Relaxed structures from a DFT study of Zn on Nb's site at the 1/2⟨111⟩ edge dislocation in Nb (Im-3m)

They can include metastable forms and reference structures, such as a clean host or a free molecule. Learned potentials proposed many of the starting structures, and made any amorphous part.

The defect in the dipole's cell (Nb413Zn), relaxed in PBEsol with the first 234 atoms held:
414
Lattice="32.6508 0 0 0.5205 27.8185 -2.6723 0 0 8.0168" pbc="T T T"
Nb 3.41 17.716 -1.375
Nb 6.192 17.789 -1.361
Nb 11.879 22.409 -1.353
Nb 14.924 26.809 -1.356
Nb 11.954 26.943 -1.353
Nb 9.033 27.004 -1.351
Nb 8.995 17.804 -1.336
Nb 11.789 17.762 -1.32
Nb 3.279 22.367 -1.34
Nb 6.155 22.422 -1.344
Nb 9.017 22.437 -1.348
Nb 32.827 26.71 -1.335
Nb 3.171 26.859 -1.346
Nb 6.121 26.969 -1.348
Nb 3.302 5.685 -0.053
Nb 6.39 5.885 -0.086
Nb 30.233 0.993 -0.014
Nb 0.581 1.146 -0.026
Nb 15.481 1.141 0.003
Nb 3.584 1.307 -0.032
Nb 12.477 1.31 0.004
Nb 6.557 1.438 -0.029
Nb 9.505 1.443 -0.002
Nb 21.5 5.403 -0.008
Nb 24.36 5.384 -0.013
Nb 27.224 5.407 -0.016
Nb 18.624 5.462 0.002
Nb 30.104 5.469 -0.021
Nb 0.351 5.561 -0.037
Nb 15.724 5.557 0.021
Nb 12.765 5.692 0.037
Nb 16.091 10.279 -0.03
Nb 32.67 10.267 0.012
Nb 2.693 10.448 0
Nb 13.425 10.468 -0.014
Nb 5.356 10.669 -0.003
Nb 10.761 10.688 -0.009
Nb 8.059 10.792 -0.005
Nb 2.559 15.285 -0.034
Nb 5.293 15.411 -0.029
Nb 10.831 15.423 0.014
Nb 8.061 15.461 -0.008
Nb 2.405 20.04 -0.023
Nb 5.227 20.105 -0.019
Nb 8.063 20.132 -0.009
Nb 10.899 20.116 -0.001
Nb 2.25 24.59 0.007
Nb 5.172 24.683 -0.001
Nb 8.065 24.728 -0.011
Nb 10.952 24.707 -0.021
Nb 9.659 5.895 0.06
Nb 4.67 8.166 1.25
Nb 7.227 8.385 1.241
Nb 20.5 3.145 1.339
Nb 23.394 3.094 1.328
Nb 26.281 3.11 1.319
Nb 17.57 3.249 1.349
Nb 29.187 3.184 1.31
Nb 32.135 3.3 1.299
Nb 2.482 3.455 1.286
Nb 5.515 3.633 1.29
Nb 8.533 3.694 1.328
Nb 20.587 7.726 1.312
Nb 23.418 7.691 1.316
Nb 26.255 7.699 1.328
Nb 29.085 7.746 1.334
Nb 17.778 7.8 1.318
Nb 31.895 7.833 1.331
Nb 15.009 7.916 1.344
Nb 2.006 7.959 1.305
Nb 1.711 12.812 1.332
Nb 4.395 12.996 1.317
Nb 12.624 12.958 1.338
Nb 7.131 13.103 1.322
Nb 9.905 13.091 1.343
Nb 4.333 17.747 1.3
Nb 7.125 17.8 1.319
Nb 9.928 17.796 1.343
Nb 4.239 22.39 1.33
Nb 7.11 22.431 1.327
Nb 9.97 22.432 1.323
Nb 1.178 26.762 1.334
Nb 4.16 26.903 1.324
Nb 12.938 26.906 1.319
Nb 7.095 26.991 1.324
Nb 10.002 26.994 1.32
Nb 14.587 3.4 1.363
Nb 11.556 3.588 1.361
Nb 12.324 8.103 1.392
Nb 9.76 8.363 1.449
Nb 1.583 1.199 2.643
Nb 4.579 1.356 2.639
Nb 7.54 1.46 2.65
Nb 31.067 5.497 2.647
Nb 1.327 5.598 2.631
Nb 4.307 5.744 2.611
Nb 7.445 5.911 2.619
Nb 3.465 15.334 2.638
Nb 6.213 15.436 2.649
Nb 3.344 20.066 2.65
Nb 11.918 24.685 2.648
Nb 31.23 1.042 2.654
Nb 16.484 1.085 2.673
Nb 13.477 1.254 2.675
Nb 10.491 1.409 2.674
Nb 19.585 5.438 2.669
Nb 22.454 5.392 2.662
Nb 25.314 5.388 2.658
Nb 28.182 5.424 2.655
Nb 16.697 5.521 2.687
Nb 13.761 5.641 2.702
Nb 10.708 5.841 2.738
Nb 30.86 10.171 2.688
Nb 0.913 10.322 2.68
Nb 14.311 10.4 2.653
Nb 3.578 10.52 2.668
Nb 11.655 10.622 2.663
Nb 6.257 10.727 2.669
Nb 8.96 10.781 2.669
Nb 11.748 15.392 2.689
Nb 8.987 15.458 2.673
Nb 6.172 20.118 2.656
Nb 9.008 20.131 2.667
Nb 11.842 20.102 2.672
Nb 3.228 24.626 2.676
Nb 6.139 24.705 2.668
Nb 9.026 24.729 2.659
Nb 5.519 8.267 3.889
Nb 21.468 3.121 4.008
Nb 24.356 3.092 3.997
Nb 27.246 3.13 3.988
Nb 18.552 3.208 4.018
Nb 30.165 3.218 3.98
Nb 0.478 3.348 3.967
Nb 15.587 3.345 4.031
Nb 3.492 3.516 3.958
Nb 12.568 3.525 4.036
Nb 6.523 3.672 3.973
Nb 9.539 3.677 4.014
Nb 21.529 7.71 3.985
Nb 24.364 7.689 3.992
Nb 27.2 7.711 4.003
Nb 18.711 7.77 3.987
Nb 30.025 7.771 4.008
Nb 0.172 7.871 3.996
Nb 15.926 7.873 4.006
Nb 2.905 8.016 3.965
Nb 13.208 8.029 4.043
Nb 8.07 8.384 3.988
Nb 2.602 12.876 4
Nb 13.518 12.897 4.004
Nb 5.299 13.046 3.986
Nb 8.057 13.111 4.001
Nb 10.819 13.059 4.019
Nb 2.492 17.678 3.969
Nb 5.261 17.772 3.977
Nb 8.06 17.805 4
Nb 10.86 17.782 4.021
Nb 2.317 22.342 4.008
Nb 5.198 22.408 4.001
Nb 8.063 22.436 3.999
Nb 10.923 22.423 3.994
Nb 2.176 26.812 4.002
Nb 5.144 26.94 3.997
Nb 13.928 26.86 3.991
Nb 8.065 27.003 3.995
Nb 10.976 26.972 3.992
Nb 10.613 8.295 4.126
Nb 29.24 0.946 5.333
Nb 32.231 1.093 5.322
Nb 14.479 1.197 5.348
Nb 2.585 1.254 5.315
Nb 5.571 1.402 5.312
Nb 11.483 1.362 5.349
Nb 8.523 1.462 5.334
Nb 20.543 5.418 5.339
Nb 23.407 5.386 5.333
Nb 26.268 5.395 5.329
Nb 29.142 5.445 5.326
Nb 32.032 5.528 5.313
Nb 2.31 5.639 5.299
Nb 5.342 5.82 5.266
Nb 15.199 10.337 5.321
Nb 1.804 10.383 5.349
Nb 12.541 10.544 5.335
Nb 4.464 10.599 5.34
Nb 9.86 10.743 5.339
Nb 7.158 10.771 5.339
Nb 1.658 15.23 5.313
Nb 4.376 15.377 5.312
Nb 7.136 15.454 5.328
Nb 4.285 20.088 5.324
Nb 7.117 20.128 5.332
Nb 9.954 20.126 5.343
Nb 4.203 24.656 5.346
Nb 7.102 24.72 5.337
Nb 9.988 24.722 5.328
Nb 12.888 24.658 5.317
Nb 17.661 5.49 5.352
Nb 14.746 5.596 5.37
Nb 11.752 5.76 5.393
Nb 8.58 5.912 5.356
Nb 31.768 10.217 5.36
Nb 9.91 15.445 5.353
Nb 12.66 15.353 5.362
Nb 1.266 24.55 5.356
Nb 31.147 3.257 6.648
Nb 1.477 3.4 6.634
Nb 4.504 3.579 6.631
Nb 3.794 8.084 6.621
Nb 6.368 8.347 6.551
Nb 22.432 3.104 6.676
Nb 25.318 3.097 6.667
Nb 19.529 3.174 6.687
Nb 28.215 3.155 6.657
Nb 16.581 3.294 6.699
Nb 13.58 3.459 6.709
Nb 10.547 3.64 6.699
Nb 7.53 3.692 6.659
Nb 19.647 7.746 6.658
Nb 22.473 7.699 6.658
Nb 25.31 7.691 6.669
Nb 28.143 7.726 6.677
Nb 16.848 7.834 6.669
Nb 30.961 7.8 6.679
Nb 1.093 7.912 6.66
Nb 14.101 7.968 6.701
Nb 8.903 8.386 6.742
Nb 0.82 12.751 6.68
Nb 3.497 12.938 6.667
Nb 11.725 13.014 6.689
Nb 6.211 13.083 6.66
Nb 8.982 13.107 6.681
Nb 11.458 8.194 6.768
Nb 22.576 17.102 -1.353
Nb 25.287 17.083 -1.367
Nb 27.948 17.238 -1.362
Nb 19.896 17.309 -1.352
Nb 30.622 17.419 -1.366
Nb 0.667 17.585 -1.377
Nb 23.873 21.831 -1.384
Nb 20.644 22.063 -1.414
Nb 17.657 22.245 -1.378
Nb 14.757 22.348 -1.363
Nb 20.942 26.45 -1.359
Nb 17.941 26.639 -1.362
Nb 17.235 17.498 -1.331
Nb 14.543 17.655 -1.319
Nb 27.124 22.011 -1.288
Nb 30.129 22.169 -1.311
Nb 33.045 22.274 -1.331
Nb 23.886 26.338 -1.339
Nb 26.831 26.407 -1.317
Nb 29.821 26.556 -1.324
Nb 21.827 19.555 -0.221
Nb 19.22 19.806 -0.057
Nb 21.441 0.845 0
Nb 24.345 0.807 -0.005
Nb 27.264 0.871 -0.008
Nb 18.489 0.971 -0.002
Nb 21.575 10.049 -0.038
Nb 24.373 10.017 -0.02
Nb 27.172 10.045 0.001
Nb 18.806 10.135 -0.041
Nb 29.944 10.133 0.013
Nb 24.378 14.731 -0.024
Nb 21.621 14.759 -0.024
Nb 27.133 14.778 -0.01
Nb 18.927 14.945 -0.017
Nb 29.825 14.938 -0.021
Nb 16.254 15.129 0.001
Nb 32.508 15.114 -0.028
Nb 13.564 15.304 0.015
Nb 24.36 19.428 0.006
Nb 29.526 19.788 0.016
Nb 32.261 19.927 -0.019
Nb 16.493 19.966 -0.008
Nb 13.716 20.061 0.002
Nb 22.892 24.109 -0.024
Nb 25.899 24.129 0.017
Nb 19.86 24.291 -0.046
Nb 28.935 24.3 0.032
Nb 16.834 24.493 -0.044
Nb 31.942 24.46 0.02
Nb 13.865 24.629 -0.03
Nb 26.895 19.573 0.076
Nb 20.697 12.44 1.294
Nb 23.455 12.37 1.306
Nb 26.225 12.383 1.328
Nb 28.972 12.481 1.337
Nb 17.979 12.587 1.302
Nb 31.68 12.634 1.338
Nb 15.3 12.768 1.317
Nb 23.471 17.052 1.311
Nb 26.152 17.128 1.321
Nb 20.797 17.227 1.316
Nb 28.839 17.3 1.314
Nb 18.129 17.438 1.334
Nb 31.515 17.481 1.301
Nb 1.574 17.633 1.296
Nb 21.737 21.957 1.259
Nb 18.657 22.189 1.289
Nb 31.111 22.206 1.347
Nb 1.357 22.31 1.337
Nb 15.718 22.317 1.305
Nb 12.837 22.394 1.318
Nb 24.868 26.342 1.344
Nb 21.928 26.395 1.318
Nb 18.944 26.579 1.308
Nb 30.827 26.609 1.345
Nb 15.932 26.755 1.314
Nb 15.449 17.607 1.35
Nb 12.711 17.732 1.355
Nb 25.015 21.877 1.358
Nb 28.147 22.069 1.363
Nb 27.828 26.457 1.355
Nb 22.643 19.447 2.524
Nb 22.508 10.03 2.64
Nb 19.726 10.1 2.63
Nb 16.99 10.227 2.637
Nb 25.313 14.707 2.643
Nb 22.544 14.755 2.642
Nb 19.818 14.873 2.646
Nb 30.721 14.996 2.649
Nb 0.754 15.175 2.643
Nb 20.108 19.736 2.605
Nb 17.414 19.919 2.642
Nb 20.871 24.22 2.629
Nb 17.836 24.435 2.622
Nb 14.847 24.591 2.637
Nb 22.412 0.824 2.671
Nb 25.313 0.819 2.667
Nb 19.481 0.923 2.669
Nb 28.248 0.908 2.664
Nb 25.309 10.023 2.66
Nb 28.103 10.067 2.679
Nb 28.033 14.83 2.658
Nb 17.148 15.071 2.668
Nb 14.465 15.249 2.683
Nb 27.736 19.662 2.727
Nb 30.43 19.848 2.666
Nb 0.535 19.968 2.652
Nb 14.647 20.033 2.673
Nb 23.886 24.081 2.667
Nb 26.914 24.176 2.697
Nb 29.945 24.358 2.7
Nb 32.933 24.509 2.686
Nb 25.153 19.465 2.843
Nb 19.649 22.143 3.946
Nb 21.613 12.414 3.968
Nb 24.378 12.366 3.989
Nb 27.145 12.412 4.005
Nb 18.88 12.533 3.971
Nb 29.879 12.526 4.012
Nb 16.191 12.707 3.984
Nb 32.573 12.694 4.009
Nb 24.366 17.05 3.985
Nb 21.669 17.164 3.999
Nb 27.061 17.185 3.986
Nb 19.022 17.374 4.002
Nb 29.732 17.364 3.978
Nb 32.412 17.534 3.971
Nb 16.342 17.554 4.014
Nb 13.626 17.697 4.028
Nb 22.822 21.832 3.957
Nb 29.161 22.13 4.031
Nb 32.078 22.244 4.018
Nb 16.685 22.285 3.964
Nb 13.793 22.372 3.986
Nb 22.913 26.353 3.997
Nb 25.845 26.368 4.024
Nb 19.95 26.508 3.982
Nb 28.823 26.507 4.025
Nb 16.937 26.696 3.985
Nb 31.83 26.663 4.014
Nb 26.143 21.963 4.052
Nb 20.926 19.67 5.221
Nb 23.379 0.81 5.342
Nb 26.286 0.84 5.339
Nb 20.465 0.88 5.344
Nb 17.491 1.026 5.345
Nb 23.44 10.024 5.318
Nb 26.241 10.031 5.34
Nb 20.648 10.071 5.304
Nb 17.896 10.182 5.305
Nb 23.462 14.735 5.315
Nb 20.727 14.839 5.314
Nb 26.216 14.761 5.33
Nb 28.929 14.883 5.327
Nb 18.039 15.008 5.334
Nb 31.612 15.056 5.32
Zn 23.479 19.32 5.278
Nb 18.297 19.874 5.309
Nb 31.326 19.886 5.333
Nb 1.47 20.004 5.322
Nb 15.583 19.999 5.338
Nb 12.778 20.085 5.346
Nb 21.891 24.135 5.297
Nb 18.838 24.371 5.294
Nb 15.833 24.547 5.305
Nb 29.024 10.1 5.355
Nb 15.363 15.192 5.351
Nb 28.64 19.737 5.365
Nb 24.894 24.083 5.364
Nb 27.93 24.242 5.377
Nb 30.948 24.415 5.371
Nb 26.048 19.54 5.458
Nb 22.532 12.387 6.642
Nb 19.785 12.486 6.639
Nb 25.302 12.375 6.666
Nb 28.061 12.442 6.679
Nb 17.085 12.646 6.651
Nb 30.781 12.578 6.684
Nb 14.41 12.832 6.668

The defect in the dipole's cell (Nb413Zn), relaxed in PBEsol with the first 231 atoms held:
414
Lattice="32.6508 0 0 0.5205 27.8185 -2.6723 0 0 8.0168" pbc="T T T"
Nb 3.41 17.716 -1.375
Nb 6.192 17.789 -1.361
Nb 11.879 22.409 -1.353
Nb 11.954 26.943 -1.353
Nb 9.033 27.004 -1.351
Nb 8.995 17.804 -1.336
Nb 11.789 17.762 -1.32
Nb 6.155 22.422 -1.344
Nb 9.017 22.437 -1.348
Nb 3.171 26.859 -1.346
Nb 6.121 26.969 -1.348
Nb 3.302 5.685 -0.053
Nb 6.39 5.885 -0.086
Nb 15.481 1.141 0.003
Nb 3.584 1.307 -0.032
Nb 12.477 1.31 0.004
Nb 6.557 1.438 -0.029
Nb 9.505 1.443 -0.002
Nb 21.5 5.403 -0.008
Nb 27.224 5.407 -0.016
Nb 18.624 5.462 0.002
Nb 30.104 5.469 -0.021
Nb 0.351 5.561 -0.037
Nb 15.724 5.557 0.021
Nb 12.765 5.692 0.037
Nb 21.573 10.046 -0.038
Nb 24.371 10.016 -0.019
Nb 27.172 10.042 0.006
Nb 18.805 10.137 -0.041
Nb 29.946 10.129 0.016
Nb 16.091 10.279 -0.03
Nb 32.67 10.267 0.012
Nb 2.693 10.448 0
Nb 13.425 10.468 -0.014
Nb 5.356 10.669 -0.003
Nb 10.761 10.688 -0.009
Nb 8.059 10.792 -0.005
Nb 2.559 15.285 -0.034
Nb 13.566 15.306 0.016
Nb 5.293 15.411 -0.029
Nb 10.831 15.423 0.014
Nb 8.061 15.461 -0.008
Nb 5.227 20.105 -0.019
Nb 8.063 20.132 -0.009
Nb 10.899 20.116 -0.001
Nb 13.72 20.061 -0.001
Nb 13.863 24.626 -0.031
Nb 5.172 24.683 -0.001
Nb 8.065 24.728 -0.011
Nb 10.952 24.707 -0.021
Nb 9.659 5.895 0.06
Nb 4.67 8.166 1.25
Nb 7.227 8.385 1.241
Nb 17.57 3.249 1.349
Nb 32.135 3.3 1.299
Nb 2.482 3.455 1.286
Nb 5.515 3.633 1.29
Nb 8.533 3.694 1.328
Nb 20.587 7.726 1.312
Nb 23.418 7.691 1.316
Nb 26.255 7.699 1.328
Nb 29.085 7.746 1.334
Nb 17.778 7.8 1.318
Nb 31.895 7.833 1.331
Nb 15.009 7.916 1.344
Nb 2.006 7.959 1.305
Nb 17.977 12.588 1.302
Nb 31.684 12.628 1.341
Nb 1.711 12.812 1.332
Nb 15.299 12.77 1.318
Nb 4.395 12.996 1.317
Nb 12.624 12.958 1.338
Nb 7.131 13.103 1.322
Nb 9.905 13.091 1.343
Nb 4.333 17.747 1.3
Nb 7.125 17.8 1.319
Nb 9.928 17.796 1.343
Nb 4.239 22.39 1.33
Nb 7.11 22.431 1.327
Nb 9.97 22.432 1.323
Nb 12.837 22.391 1.317
Nb 4.16 26.903 1.324
Nb 12.938 26.906 1.319
Nb 7.095 26.991 1.324
Nb 10.002 26.994 1.32
Nb 14.587 3.4 1.363
Nb 11.556 3.588 1.361
Nb 12.324 8.103 1.392
Nb 9.76 8.363 1.449
Nb 12.713 17.734 1.354
Nb 1.583 1.199 2.643
Nb 4.579 1.356 2.639
Nb 7.54 1.46 2.65
Nb 31.067 5.497 2.647
Nb 1.327 5.598 2.631
Nb 4.307 5.744 2.611
Nb 7.445 5.911 2.619
Nb 22.504 10.029 2.639
Nb 19.723 10.1 2.63
Nb 16.988 10.227 2.637
Nb 3.465 15.334 2.638
Nb 6.213 15.436 2.649
Nb 11.918 24.685 2.648
Nb 13.477 1.254 2.675
Nb 10.491 1.409 2.674
Nb 19.585 5.438 2.669
Nb 22.454 5.392 2.662
Nb 28.182 5.424 2.655
Nb 16.697 5.521 2.687
Nb 13.761 5.641 2.702
Nb 10.708 5.841 2.738
Nb 25.306 10.019 2.662
Nb 28.101 10.064 2.683
Nb 30.86 10.171 2.688
Nb 0.913 10.322 2.68
Nb 14.311 10.4 2.653
Nb 3.578 10.52 2.668
Nb 11.655 10.622 2.663
Nb 6.257 10.727 2.669
Nb 8.96 10.781 2.669
Nb 14.467 15.253 2.684
Nb 11.748 15.392 2.689
Nb 8.987 15.458 2.673
Nb 6.172 20.118 2.656
Nb 9.008 20.131 2.667
Nb 11.842 20.102 2.672
Nb 6.139 24.705 2.668
Nb 9.026 24.729 2.659
Nb 5.519 8.267 3.889
Nb 0.478 3.348 3.967
Nb 15.587 3.345 4.031
Nb 3.492 3.516 3.958
Nb 12.568 3.525 4.036
Nb 6.523 3.672 3.973
Nb 9.539 3.677 4.014
Nb 21.529 7.71 3.985
Nb 24.364 7.689 3.992
Nb 27.2 7.711 4.003
Nb 18.711 7.77 3.987
Nb 30.025 7.771 4.008
Nb 0.172 7.871 3.996
Nb 15.926 7.873 4.006
Nb 2.905 8.016 3.965
Nb 13.208 8.029 4.043
Nb 8.07 8.384 3.988
Nb 16.19 12.708 3.986
Nb 32.579 12.689 4.011
Nb 2.602 12.876 4
Nb 13.518 12.897 4.004
Nb 5.299 13.046 3.986
Nb 8.057 13.111 4.001
Nb 10.819 13.059 4.019
Nb 13.632 17.699 4.026
Nb 5.261 17.772 3.977
Nb 8.06 17.805 4
Nb 10.86 17.782 4.021
Nb 5.198 22.408 4.001
Nb 8.063 22.436 3.999
Nb 10.923 22.423 3.994
Nb 5.144 26.94 3.997
Nb 13.928 26.86 3.991
Nb 8.065 27.003 3.995
Nb 10.976 26.972 3.992
Nb 10.613 8.295 4.126
Nb 14.479 1.197 5.348
Nb 2.585 1.254 5.315
Nb 5.571 1.402 5.312
Nb 11.483 1.362 5.349
Nb 8.523 1.462 5.334
Nb 20.543 5.418 5.339
Nb 26.268 5.395 5.329
Nb 29.142 5.445 5.326
Nb 32.032 5.528 5.313
Nb 2.31 5.639 5.299
Nb 5.342 5.82 5.266
Nb 23.437 10.02 5.318
Nb 26.24 10.027 5.343
Nb 20.645 10.069 5.304
Nb 17.893 10.18 5.306
Nb 15.199 10.337 5.321
Nb 1.804 10.383 5.349
Nb 12.541 10.544 5.335
Nb 4.464 10.599 5.34
Nb 9.86 10.743 5.339
Nb 7.158 10.771 5.339
Nb 1.658 15.23 5.313
Nb 4.376 15.377 5.312
Nb 7.136 15.454 5.328
Nb 4.285 20.088 5.324
Nb 7.117 20.128 5.332
Nb 9.954 20.126 5.343
Nb 12.782 20.083 5.344
Nb 4.203 24.656 5.346
Nb 7.102 24.72 5.337
Nb 9.988 24.722 5.328
Nb 12.888 24.658 5.317
Nb 17.661 5.49 5.352
Nb 14.746 5.596 5.37
Nb 11.752 5.76 5.393
Nb 8.58 5.912 5.356
Nb 29.026 10.093 5.359
Nb 31.768 10.217 5.36
Nb 15.363 15.196 5.351
Nb 9.91 15.445 5.353
Nb 12.66 15.353 5.362
Nb 31.147 3.257 6.648
Nb 1.477 3.4 6.634
Nb 4.504 3.579 6.631
Nb 3.794 8.084 6.621
Nb 6.368 8.347 6.551
Nb 16.581 3.294 6.699
Nb 13.58 3.459 6.709
Nb 10.547 3.64 6.699
Nb 7.53 3.692 6.659
Nb 19.647 7.746 6.658
Nb 22.473 7.699 6.658
Nb 25.31 7.691 6.669
Nb 28.143 7.726 6.677
Nb 16.848 7.834 6.669
Nb 30.961 7.8 6.679
Nb 1.093 7.912 6.66
Nb 14.101 7.968 6.701
Nb 8.903 8.386 6.742
Nb 17.082 12.647 6.652
Nb 0.82 12.751 6.68
Nb 14.409 12.833 6.669
Nb 3.497 12.938 6.667
Nb 11.725 13.014 6.689
Nb 6.211 13.083 6.66
Nb 8.982 13.107 6.681
Nb 11.458 8.194 6.768
Nb 22.588 17.096 -1.355
Nb 19.91 17.304 -1.354
Nb 30.641 17.415 -1.355
Nb 0.672 17.588 -1.371
Nb 23.741 21.919 -1.437
Nb 20.648 22.08 -1.406
Nb 17.675 22.239 -1.385
Nb 14.761 22.342 -1.365
Nb 26.85 26.425 -1.355
Nb 20.924 26.478 -1.363
Nb 17.929 26.642 -1.363
Nb 14.926 26.808 -1.356
Nb 25.28 17.067 -1.343
Nb 27.976 17.187 -1.348
Nb 17.25 17.505 -1.337
Nb 14.549 17.659 -1.321
Nb 30.082 22.166 -1.299
Nb 33.033 22.282 -1.325
Nb 3.276 22.368 -1.34
Nb 23.896 26.361 -1.347
Nb 29.819 26.543 -1.333
Nb 32.822 26.706 -1.337
Nb 27.016 21.966 -1.24
Nb 21.855 19.538 -0.148
Nb 19.243 19.814 -0.055
Nb 19.852 24.309 -0.051
Nb 24.355 0.83 -0.013
Nb 21.444 0.857 -0.006
Nb 27.268 0.868 -0.018
Nb 18.484 0.978 -0.003
Nb 30.231 0.989 -0.02
Nb 0.581 1.144 -0.028
Nb 24.36 5.386 -0.013
Nb 24.379 14.726 -0.015
Nb 21.627 14.778 -0.031
Nb 27.133 14.766 0
Nb 18.93 14.947 -0.016
Nb 29.84 14.92 -0.008
Nb 16.256 15.134 0
Nb 32.518 15.11 -0.023
Nb 24.394 19.543 -0.028
Nb 29.533 19.776 0.04
Nb 32.26 19.936 -0.004
Nb 2.404 20.041 -0.022
Nb 16.514 19.962 -0.017
Nb 22.883 24.148 -0.031
Nb 25.881 24.186 -0.022
Nb 28.89 24.271 0.023
Nb 31.92 24.45 0.02
Nb 16.826 24.494 -0.046
Nb 2.245 24.589 0.008
Nb 26.95 19.495 0.134
Nb 21.677 21.985 1.245
Nb 20.5 3.144 1.341
Nb 23.395 3.099 1.329
Nb 26.284 3.113 1.316
Nb 29.19 3.184 1.307
Nb 20.692 12.444 1.296
Nb 23.45 12.372 1.311
Nb 26.219 12.383 1.333
Nb 28.972 12.471 1.346
Nb 23.489 17.085 1.313
Nb 26.178 17.108 1.33
Nb 20.796 17.22 1.323
Nb 28.868 17.259 1.323
Nb 18.136 17.443 1.33
Nb 31.534 17.475 1.313
Nb 1.579 17.634 1.297
Nb 15.455 17.611 1.349
Zn 24.912 21.982 1.31
Nb 18.645 22.191 1.279
Nb 1.353 22.315 1.342
Nb 15.721 22.312 1.3
Nb 24.874 26.349 1.325
Nb 21.929 26.414 1.314
Nb 27.822 26.433 1.334
Nb 18.936 26.581 1.309
Nb 30.815 26.595 1.339
Nb 1.172 26.759 1.331
Nb 15.926 26.755 1.314
Nb 28.077 22.016 1.395
Nb 31.086 22.203 1.361
Nb 22.703 19.447 2.52
Nb 22.537 14.746 2.645
Nb 19.823 14.883 2.649
Nb 0.761 15.17 2.645
Nb 20.139 19.746 2.597
Nb 17.433 19.92 2.644
Nb 20.86 24.249 2.619
Nb 17.824 24.438 2.621
Nb 14.844 24.587 2.636
Nb 22.416 0.834 2.667
Nb 25.327 0.831 2.656
Nb 19.475 0.926 2.669
Nb 28.257 0.905 2.656
Nb 31.229 1.039 2.652
Nb 16.485 1.083 2.673
Nb 25.314 5.389 2.658
Nb 25.297 14.729 2.663
Nb 28.041 14.807 2.673
Nb 30.734 14.983 2.658
Nb 17.147 15.074 2.667
Nb 25.251 19.552 2.703
Nb 30.436 19.84 2.694
Nb 0.534 19.974 2.66
Nb 14.654 20.033 2.668
Nb 3.342 20.068 2.651
Nb 23.869 24.161 2.664
Nb 26.865 24.16 2.675
Nb 29.895 24.328 2.695
Nb 32.916 24.502 2.688
Nb 3.227 24.626 2.676
Nb 27.806 19.572 2.786
Nb 22.73 21.938 3.889
Nb 19.65 22.15 3.94
Nb 21.468 3.121 4.007
Nb 24.357 3.094 3.995
Nb 27.248 3.129 3.985
Nb 18.553 3.205 4.016
Nb 30.165 3.215 3.98
Nb 21.607 12.409 3.971
Nb 24.373 12.365 3.991
Nb 27.141 12.403 4.012
Nb 18.877 12.534 3.971
Nb 29.882 12.516 4.019
Nb 24.388 17.056 3.989
Nb 27.077 17.125 3.998
Nb 21.69 17.152 3.994
Nb 29.756 17.34 3.999
Nb 19.026 17.38 3.998
Nb 32.426 17.534 3.98
Nb 16.356 17.562 4.015
Nb 2.489 17.679 3.969
Nb 29.089 22.102 4.047
Nb 32.053 22.248 4.026
Nb 2.313 22.343 4.009
Nb 16.693 22.277 3.966
Nb 13.798 22.368 3.985
Nb 22.898 26.412 4.001
Nb 25.85 26.366 3.994
Nb 19.932 26.528 3.98
Nb 28.825 26.494 4.01
Nb 16.928 26.698 3.983
Nb 31.821 26.651 4.01
Nb 2.172 26.81 4.001
Nb 26.018 21.925 4.088
Nb 23.57 19.443 5.228
Nb 21.009 19.672 5.235
Nb 23.384 0.825 5.336
Nb 26.295 0.841 5.325
Nb 20.456 0.893 5.337
Nb 29.238 0.939 5.325
Nb 17.484 1.029 5.342
Nb 32.228 1.089 5.321
Nb 23.407 5.387 5.333
Nb 23.455 14.725 5.325
Nb 26.218 14.739 5.338
Nb 20.721 14.825 5.314
Nb 28.945 14.856 5.343
Nb 18.038 15.012 5.334
Nb 31.626 15.049 5.325
Nb 18.345 19.873 5.302
Nb 1.466 20.012 5.326
Nb 15.587 20.001 5.335
Nb 24.872 24.12 5.331
Nb 21.874 24.195 5.297
Nb 18.832 24.383 5.291
Nb 15.832 24.543 5.305
Nb 28.651 19.71 5.417
Nb 31.34 19.894 5.355
Nb 27.874 24.211 5.364
Nb 30.914 24.398 5.368
Nb 1.259 24.547 5.355
Nb 26.086 19.461 5.453
Nb 22.528 12.386 6.648
Nb 19.781 12.484 6.641
Nb 22.43 3.107 6.676
Nb 25.319 3.101 6.662
Nb 19.527 3.175 6.688
Nb 28.216 3.153 6.653
Nb 25.299 12.368 6.671
Nb 28.059 12.432 6.689
Nb 30.785 12.57 6.69
